Relaxed structures: Ga4NbO8

In Ga4NbO8, every O atom was replaced by S or Se. Each began in the structure of Ga4NbO8, and the atoms and the lattice relaxed within its symmetry.

Ga4NbO8 (C2/m), relaxed in PBEsol (VASP):
{"group": "C2/m", "cell": {"a": 12.523, "b": 2.996, "c": 9.809, "beta": 125.35}, "sites": [["Ga", "4i", 0.0383, 0.5, 0.7086], ["Ga", "4i", 0.2363, 0, 0.629], ["Nb", "2a", 0, 0, 0], ["O", "4i", 0.0607, 0.5, 0.9103], ["O", "4i", 0.106, 0, 0.6784], ["O", "4i", 0.1455, 0.5, 0.4561], ["O", "4i", 0.1698, 0, 0.2224]]}

Ga4NbSe8 (C2/m), relaxed in PBEsol (VASP):
{"group": "C2/m", "cell": {"a": 16.892, "b": 3.678, "c": 12.773, "beta": 128.53}, "sites": [["Ga", "4i", 0.0425, 0.5, 0.7294], ["Ga", "4i", 0.2075, 0, 0.6344], ["Nb", "2a", 0, 0, 0], ["Se", "4i", 0.0833, 0.5, 0.9501], ["Se", "4i", 0.1332, 0.5, 0.4617], ["Se", "4i", 0.1523, 0, 0.7736], ["Se", "4i", 0.1578, 0, 0.2403]]}
